Relaxed structures: amorphous Sc29Ti27Zr25La19 oxide

A learned potential made each cell by melting and quenching, and DFT then relaxed it at 0 K.

A cell of the glass, with its volume free (La7O65Sc11Ti10Zr9), relaxed in r2SCAN+rVV10:
102
Lattice="11.083 0 0 0 11.083 0 0 0 11.083" pbc="T T T"
Sc 10.962 5.573 0.228
O 3.415 1.994 0.263
O 8.587 9.946 0.28
Zr 2.487 3.933 0.467
O 6.512 4.784 0.583
O 3.006 8.159 0.554
O 6.319 0.786 0.665
O 0.526 3.686 0.65
O 1.791 5.936 0.831
Ti 6.551 2.643 0.985
Sc 9.945 2.723 1.096
Zr 9.682 8.407 1.239
O 10.656 0.81 1.436
O 7.914 6.754 1.539
O 2.179 10.772 1.469
Sc 7.162 10.246 1.726
O 8.065 2.609 1.949
O 10.57 6.645 1.917
O 5.723 8.772 2.098
Zr 3.38 1.206 2.207
O 4.084 5.899 2.337
Zr 5.936 6.782 2.296
O 2.881 3.417 2.444
O 5.272 2.538 2.488
O 0.065 9.28 2.615
Ti 0.596 0.004 2.674
La 1.799 7.432 2.671
O 8.419 8.919 2.698
O 4.764 11.065 3.002
O 10.199 3.387 3.108
Ti 4.501 4.271 3.099
O 7.711 0.299 3.369
O 6.277 4.943 3.358
O 1.855 1.243 3.463
La 9.082 5.592 3.572
Zr 9.079 1.838 3.987
Sc 4.991 9.178 4.05
O 0.909 5.939 4.126
O 10.614 0.475 4.187
O 3.011 8.986 4.238
Zr 5.956 1.076 4.266
O 5.79 7.297 4.257
La 1.103 3.704 4.501
La 9.28 9.498 4.73
O 7.298 2.538 4.791
O 4.033 4.344 4.836
O 9.526 7.179 5.029
O 5.854 10.451 5.346
Sc 5.848 5.432 5.38
O 4.521 1.546 5.598
O 0.501 9.092 5.592
O 9.814 2.846 5.653
O 7.827 5.254 5.668
Sc 0.282 6.943 5.907
Ti 2.275 9.213 5.935
O 8.818 0.439 6.002
O 0.313 5.036 6.494
Zr 7.95 3.382 6.579
O 2.254 7.356 6.561
O 1.846 2.799 6.656
Sc 3.935 3.128 6.669
O 2.364 10.891 6.696
O 5.89 3.802 6.864
O 4.14 9.009 6.88
O 8.051 9.185 6.9
Sc 4.563 11.034 6.946
La 0.129 1.012 6.963
O 5.56 6.57 6.997
La 8.137 6.936 7.43
Ti 3.931 7.282 7.459
Ti 8.132 10.858 7.539
O 10.344 7.461 7.623
O 3.324 4.92 7.672
O 8.261 1.969 8.049
Zr 1.346 4.404 8.014
O 6.321 11.074 8.172
O 4.133 1.722 8.32
O 8.295 4.527 8.314
O 10.788 3.035 8.497
O 9.742 10.756 8.514
La 5.492 4.859 9.123
Ti 9.155 3.09 9.227
O 4.228 7.131 9.223
Sc 0.014 7.848 9.297
O 1.983 8.338 9.296
O 1.009 5.956 9.524
O 1.24 0.438 9.646
Ti 2.764 1.485 9.608
O 2.134 3.194 9.601
O 7.079 6.562 9.65
Sc 5.64 0.893 9.802
O 3.824 10.895 10.017
O 6.237 2.758 10.187
Ti 2.76 6.821 10.395
O 9.224 1.771 10.547
Sc 10.087 11.037 10.498
O 3.748 5.167 10.625
O 9.662 7.054 10.569
Zr 2.235 9.82 10.675
O 9.224 4.385 10.928
O 0.107 9.289 10.921
Ti 7.923 5.801 11.013

A cell of the glass, with its volume free (La7O65Sc11Ti10Zr9), relaxed in r2SCAN+rVV10:
102
Lattice="10.9094 0 0 0 10.9094 0 0 0 10.9094" pbc="T T T"
O 0.491 0.472 0.124
O 6.033 1.076 0.061
O 3.343 8.985 0.112
O 0.279 3.204 0.174
O 6.327 4.319 0.214
Ti 4.857 2.535 0.509
O 0.64 5.907 0.561
O 3.37 1.404 0.653
Sc 9.8 1.697 0.815
O 8.906 5.207 0.825
O 3.69 3.9 1.024
O 9.582 8.064 1.327
Sc 4.739 5.522 1.352
O 5.345 7.515 1.36
Zr 0.258 9.817 1.416
O 8.073 2.377 1.698
O 9.39 10.779 1.734
Ti 7.784 4.215 1.825
O 1.534 8.159 1.876
Sc 6.594 0.347 1.967
La 1.635 3.695 2.009
O 4.575 10.358 1.965
Sc 3.701 8.442 2.108
O 5.212 1.908 2.482
O 3.299 6.271 2.499
O 7.084 9.311 2.549
O 6.399 5.283 2.579
Sc 10.739 6.878 2.561
O 10.81 2.036 2.686
Sc 6.828 7.364 2.846
O 1.826 10.649 2.838
Ti 3.819 0.811 3.115
O 0.173 4.979 3.245
O 10.622 8.995 3.43
Sc 8.749 9.865 3.47
O 8.447 4.112 3.552
O 7.543 0.67 3.707
O 8.817 6.921 3.704
O 2.582 2.234 3.868
Sc 8.967 2.174 3.866
Ti 1.526 8.91 4.034
O 3.341 8.543 4.104
Sc 0.84 1.085 4.195
O 1.223 7.115 4.41
O 5.635 7.106 4.395
Zr 3.303 6.352 4.534
O 4.326 4.57 4.556
O 4.398 0.317 4.695
O 9.885 0.369 4.74
Ti 0.207 4.563 5.014
La 6.646 4.601 5.026
O 10.852 2.814 5.277
O 8.355 9.016 5.427
O 1.258 10.144 5.391
O 1.955 4.777 5.526
Ti 8.995 7.172 5.508
O 7.994 2.581 5.638
Zr 3.292 3.149 5.722
La 6.576 0.733 5.831
O 5.266 2.733 6.189
O 10.018 5.427 6.18
O 7.606 6.462 6.343
Zr 10.156 9.948 6.299
O 3.799 6.878 6.424
O 10.323 7.908 6.629
La 5.913 8.001 6.607
O 2.657 1.652 6.902
La 2.872 10.149 7.257
O 9.017 0.124 7.536
O 6.299 10.077 7.553
La 9.267 2.665 7.652
O 3.689 4.212 7.666
Sc 0.013 6.369 7.84
O 0.641 9.886 7.85
O 6.85 4.309 7.931
Ti 5.52 3.133 8.019
O 6.729 1.717 8.152
Zr 3.578 6.191 8.292
O 0.221 1.563 8.485
O 4.175 8.339 8.453
O 0.459 4.532 8.744
O 1.723 6.955 8.665
O 5.722 6.384 8.752
Zr 7.179 0.059 9.237
La 2.12 2.453 9.192
O 3.295 0.223 9.275
Zr 10.455 10.71 9.323
O 9.568 6.474 9.355
O 4.595 2.788 9.587
O 8.899 3.921 9.581
O 8.661 9.427 9.605
Zr 7.421 5.304 9.719
O 8.851 1.076 9.995
Zr 5.262 7.855 10.174
O 5.781 9.782 10.26
Ti 10.468 4.725 10.355
O 3.677 6.387 10.45
O 0.209 8.843 10.417
O 7.337 7.249 10.541
Ti 9.108 7.92 10.506
Sc 1.787 7.429 10.7
Ti 4.132 10.688 10.801

A cell of the glass, with its volume free (La7O65Sc11Ti10Zr9), relaxed in r2SCAN+rVV10:
102
Lattice="10.9612 0 0 0 10.9612 0 0 0 10.9612" pbc="T T T"
O 9.906 1.501 0.029
Zr 6.051 4.371 0.105
O 8.116 8.077 0.067
Sc 5.602 0.639 0.193
La 1.351 0.884 0.246
O 5.217 7.159 0.481
O 3.318 9.519 0.55
Ti 8.38 2.224 0.626
O 6.175 2.512 1.032
La 1.38 8.38 0.974
O 1.323 3.268 1.15
O 7.536 5.512 1.055
O 7.736 0.444 1.301
Ti 5.008 8.77 1.3
O 4.511 4.615 1.454
O 10.18 6.454 1.621
O 10.125 9.448 1.567
O 2.044 6.095 1.713
Zr 8.737 8.051 1.955
O 8.924 3.259 2.072
O 5.162 10.767 2.093
O 3.315 1.714 2.273
O 6.672 8.802 2.369
O 1.571 10.305 2.472
Ti 1.729 2.595 2.699
Sc 5.074 2.89 2.729
Ti 8.197 4.997 2.692
O 3.783 8.273 2.673
Sc 3.867 6.164 2.78
O 0.283 1.495 2.916
Zr 0.564 5.836 3.123
Zr 3.409 10.522 3.186
Zr 7.117 10.934 3.19
O 6.732 4.203 3.322
O 8.113 6.737 3.437
Sc 10.534 10.46 3.382
O 0.429 7.806 3.718
O 1.333 3.944 3.813
O 8.588 9.334 3.76
Sc 9.863 2.633 3.902
O 8.89 0.823 4.035
O 6.104 1.619 3.954
O 9.812 4.816 3.958
O 4.335 4.228 4.132
O 5.459 6.692 4.164
O 2.443 6.293 4.393
Zr 6.939 8.137 4.451
O 3.425 0.911 4.769
Ti 5.903 5.086 4.88
O 2.804 9.436 4.897
O 5.978 9.988 4.871
Ti 1.796 7.94 4.99
O 0.199 10.742 5.275
O 7.646 5.148 5.584
Sc 5.241 1.151 5.737
O 9.912 2.462 5.842
La 2.658 4.215 5.859
Sc 2.007 0.072 6.049
Ti 9.7 5.269 5.996
Sc 9.41 0.545 6.182
O 0.462 4.83 6.291
O 9.623 7.019 6.279
O 7.289 8.167 6.386
O 5.254 5.22 6.597
O 1.363 7.949 6.681
O 7.208 0.669 6.766
O 1.855 1.947 6.862
O 4.403 2.68 6.973
Sc 6.153 9.683 7.206
O 4.591 0.074 7.355
O 9.894 9.719 7.426
Sc 7.245 5.228 7.548
Ti 8.906 8.165 7.605
O 9.183 4.665 7.7
O 6.702 3.329 7.891
La 0.033 3.104 8.073
O 2.187 10.489 8.091
O 9.326 1.371 8.185
Ti 7.561 1.775 8.245
Ti 4.774 4.164 8.217
O 3.05 4.678 8.18
Zr 3.308 1.533 8.367
O 5.045 8.403 8.385
Zr 0.827 8.873 8.441
O 7.862 6.777 8.647
O 7.554 9.284 8.632
O 10.168 7.767 9.036
O 5.804 5.484 9.307
O 1.835 2.343 9.54
Sc 3.705 9.511 9.472
O 2.196 8.035 9.625
O 0.374 4.794 9.748
Zr 6.401 7.74 9.747
O 7.083 0.985 9.781
O 4.579 3.215 9.789
O 3.872 0.57 10.073
La 9.422 5.763 10.228
O 0.421 10.039 10.173
La 9.024 10.269 10.241
O 7.982 3.568 10.362
La 2.426 4.643 10.544
O 5.724 9.591 10.645

A cell of the glass, with its volume free (La7O62Sc9Ti10Zr9), relaxed in r2SCAN+rVV10:
97
Lattice="10.7756 0 0 0 10.7756 0 0 0 10.7756" pbc="T T T"
O 8.801 7.626 0.069
O 7.755 10.418 0.061
O 1.696 4.738 0.159
Sc 6.042 0.885 0.269
O 1.99 1.653 0.649
Sc 2.154 6.733 0.685
O 4.501 2.161 0.81
O 4.587 10.271 0.781
O 3.823 7.751 0.986
O 0.561 7.933 0.998
O 4.393 4.774 1.098
Zr 5.484 6.461 1.149
O 7.101 5.227 1.262
Sc 2.819 3.446 1.356
O 9.423 1.639 1.561
O 6.672 8.313 1.629
Ti 3.366 0.695 1.738
Sc 6.021 3.483 1.715
O 9.777 5.578 1.754
La 10.483 10.271 1.931
Zr 10.04 3.518 1.97
O 2.071 10.127 2.056
O 6.606 1.495 2.434
Ti 10.626 6.962 2.517
O 1.794 6.355 2.592
Sc 4.763 8.949 2.551
O 1.063 3.44 2.669
O 9.287 8.204 2.686
O 3.238 2.3 2.982
O 5.397 6.794 3.133
O 4.082 10.74 3.329
Ti 8.14 1.58 3.469
O 8.828 3.336 3.547
O 5.659 3.879 3.707
Zr 7.523 7.813 3.693
O 9.183 0.166 3.792
O 3.369 8.315 4.006
O 1.264 0.83 4.099
Ti 2.234 9.923 4.056
O 6.027 9.144 4.17
Ti 1.727 2.717 4.342
O 0.017 6.382 4.332
O 7.581 5.977 4.418
O 0.707 9.048 4.361
La 5.049 1.809 4.511
Zr 2.241 6.437 4.579
O 2.407 4.486 4.817
Sc 5.625 5.516 4.807
O 7.407 1.758 5.173
O 8.818 8.402 5.236
O 0.289 2.801 5.614
La 10.501 0.176 5.813
O 2.934 2.11 5.783
O 4.044 6.59 5.804
Zr 4.678 8.746 5.758
O 2.996 10.059 5.845
La 8.481 4.214 5.858
Ti 10.382 7.333 5.905
O 1.453 7.137 6.399
O 6.557 7.882 6.364
O 5.403 10.57 6.528
O 6.359 5.073 6.709
O 9.506 6.111 6.773
O 5.259 2.233 6.901
Ti 8.14 8.89 6.948
O 8.254 10.686 7.075
Ti 6.798 1.175 7.235
Sc 1.638 2.986 7.181
O 10.12 8.846 7.21
Zr 3.635 0.717 7.283
O 1.352 0.813 7.447
O 7.879 2.599 7.787
Sc 2.929 6.547 7.771
O 4.383 8.171 7.873
O 1.67 4.838 8.065
Zr 6.114 6.728 8.05
O 3.131 2.325 8.574
O 7.739 8.287 8.632
O 4.472 5.618 8.666
La 5.486 3.542 8.849
O 0.369 2.685 8.926
O 6.171 0.884 8.974
O 3.112 10.458 9.096
O 7.207 5.416 9.238
La 10.706 8.312 9.391
Zr 1.598 1.007 9.53
Ti 0.599 4.491 9.52
O 10.328 5.974 9.477
O 2.262 7.567 9.502
La 8.898 1.684 9.814
Sc 3.938 8.77 9.842
O 5.785 7.691 10.107
O 10.759 10.662 10.107
Zr 8.596 5.563 10.62
Ti 7.369 8.666 10.635
O 9.681 3.801 10.674
O 6.961 2.726 10.773

A cell of the glass, with its volume free (La7O63Sc11Ti9Zr9), relaxed in r2SCAN+rVV10:
99
Lattice="10.758 0 0 0 10.758 0 0 0 10.758" pbc="T T T"
Ti 1.476 5.41 0.189
O 1.974 7.242 0.331
O 10.461 5.107 0.382
O 7.59 9.114 0.621
O 4.129 3.037 0.826
O 10.304 8.95 0.821
Zr 9.197 3.587 1.08
O 6.678 6.168 1.167
O 7.169 3.536 1.286
O 5.535 0.141 1.443
O 8.548 0.713 1.736
La 4.379 6.801 1.773
O 0.716 0.263 1.93
O 1.965 4.959 1.851
La 8.96 7.234 1.907
La 1.876 2.382 1.987
Ti 7.2 10.18 2.02
Zr 1.138 8.983 2.179
O 3.131 8.959 2.157
La 5.531 2.294 2.503
O 10.202 2.681 2.666
O 9.05 4.921 2.69
O 0.46 7.118 2.852
O 5.053 4.613 3.017
Sc 6.982 5.004 2.958
O 6.006 8.73 2.964
O 3.51 1.091 3.152
O 8.476 9.399 3.24
Sc 4.416 10.024 3.196
Sc 10.064 0.607 3.357
O 6.471 0.299 3.821
Zr 1.536 5.602 3.841
O 3.354 6.494 3.813
O 2.467 3.629 3.975
O 0.28 9.547 4.012
O 7.313 3.313 4.108
O 7.468 6.625 4.052
Sc 9.395 3.619 4.326
Ti 7.125 9.158 4.553
O 0.643 1.437 4.74
Sc 4.168 4.352 4.837
O 9.005 1.65 5.091
O 3.851 9.726 5.126
O 0.1 4.838 5.163
Sc 7.05 1.648 5.3
La 2.726 1.123 5.364
O 4.878 2.512 5.55
O 1.489 7.34 5.611
O 5.861 8.129 5.588
O 8.542 8.376 5.614
Sc 3.776 7.166 5.656
O 5.41 5.68 5.783
Ti 7.044 6.509 5.829
Zr 0.025 8.751 5.817
O 2.76 5.312 6.021
O 6.926 10.362 6.15
Sc 10.411 1.142 6.537
O 8.129 5.15 6.49
O 1.279 10.191 6.731
Sc 5.026 9.572 6.807
Zr 0.983 5.684 6.929
O 9.575 10.168 6.858
O 6.854 2.207 7.234
O 10.317 7.138 7.377
Ti 8.029 9.303 7.374
Ti 4.948 2.366 7.478
O 4.076 7.845 7.511
O 4.207 0.64 7.559
O 7.627 7.453 7.666
O 1.146 2.01 7.77
O 3.624 3.44 7.951
O 9.351 2.079 8.095
O 10.483 4.512 8.2
Zr 8.635 5.65 8.383
O 6.281 9.458 8.483
Sc 1.976 0.162 8.583
O 1.779 6.243 8.777
Ti 7.629 2.335 8.909
Ti 0.093 2.876 8.974
O 6.602 5.898 9.136
O 8.747 9.334 9.133
O 5.621 2.78 9.349
Zr 3.502 7.281 9.325
La 0.221 8.184 9.438
O 2.766 9.247 9.357
O 0.282 10.605 9.513
O 8.181 3.948 9.699
Zr 7.033 7.856 9.736
O 7.593 0.902 9.942
O 3.045 1.357 9.91
Ti 3.508 3.152 9.875
O 8.907 6.911 10.034
O 1.695 3.646 10.12
La 4.899 10.571 10.078
O 4.043 5.398 10.346
O 5.047 8.096 10.46
O 10.176 2.159 10.634
Sc 6.109 4.645 10.552
Zr 9.389 0.011 10.651

A cell of the glass, with its volume free (La6O62Sc10Ti10Zr9), relaxed in r2SCAN+rVV10:
97
Lattice="10.6887 0 0 0 10.6887 0 0 0 10.6887" pbc="T T T"
O 10.221 5.507 0.017
O 7.562 7.994 0.22
Sc 1.401 6.337 0.391
Ti 2.237 1.539 0.715
O 8.79 3.275 0.756
O 6.315 1.445 0.871
O 1.818 10.511 0.939
La 5.244 6.387 1.045
O 5.348 9.327 1.011
O 3.14 7.021 1.295
O 9.38 9.639 1.291
O 0.832 2.494 1.564
O 5.995 4.093 1.633
Ti 7.782 4.551 1.602
O 3.419 2.706 1.79
O 8.385 6.326 1.799
La 9.036 1.248 1.921
O 0.525 7.443 1.951
Zr 0.656 9.381 2.11
Ti 5.316 2.286 2.177
O 1.143 5.136 2.268
Zr 7.854 8.5 2.316
Sc 4.425 9.442 2.809
O 4.457 0.701 2.854
O 7.413 10.409 2.993
Zr 2.08 3.608 3.084
O 5.947 7.879 3.093
O 2.496 8.958 3.148
O 3.717 5.05 3.185
Sc 2.364 6.72 3.18
O 0.003 0.146 3.294
O 8.192 4.263 3.355
O 6.253 2.35 3.736
La 9.914 5.989 3.745
O 8.916 8.078 3.93
O 8.978 1.892 4.44
O 0.956 2.43 4.368
O 1.149 7.621 4.711
O 1.57 5.067 4.841
Zr 7.683 0.387 4.869
O 3.767 6.927 4.85
O 4.292 9.487 4.89
Ti 0.056 0.907 5
O 3.304 3.258 4.962
Ti 4.03 5.037 5.058
Zr 7.569 3.5 5.241
Sc 5.671 7.813 5.172
Ti 2.449 8.99 5.158
La 4.453 1.296 5.279
O 5.777 4.75 5.442
O 1.725 10.614 5.422
O 9.377 10.266 5.6
O 9.384 4.543 5.693
O 7.41 6.936 5.912
O 6.788 9.512 5.867
O 6.805 1.712 6.11
Sc 1.48 3.335 6.166
Sc 1.491 6.412 6.381
Zr 8.647 8.433 6.46
O 0.108 1.81 6.731
O 3.335 5.375 6.999
O 10.466 7.577 7.003
O 2.34 8.255 6.955
O 5.084 7.829 7.215
O 4.537 0.378 7.291
O 7.684 3.851 7.367
O 0.719 4.777 7.437
O 2.785 2.582 7.615
Ti 9.522 4.544 7.573
Sc 5.914 9.659 7.756
La 6.436 5.851 7.899
O 9.685 9.896 8.101
O 7.566 8.474 8.203
O 8.824 5.996 8.416
Ti 0.446 8.579 8.426
Sc 3.068 0.727 8.515
Zr 10.54 1.035 8.595
Zr 3.57 7.813 8.576
O 1.408 10.244 8.59
Zr 3.377 4.235 8.709
O 9.742 3.125 8.861
O 5.238 3.69 8.888
O 1.694 7.381 9.3
O 4.314 9.507 9.286
O 6.68 0.066 9.367
La 7.282 2.626 9.445
O 4.423 6.223 9.452
O 1.329 1.886 9.801
O 9.977 8.056 9.81
Sc 8.506 9.547 9.821
O 9.151 0.865 10.084
O 2.041 4.517 10.246
O 3.863 1.209 10.32
O 7.283 5.318 10.35
Ti 8.759 6.552 10.309
Ti 5.306 0.003 10.602
Sc 0.158 3.601 10.576
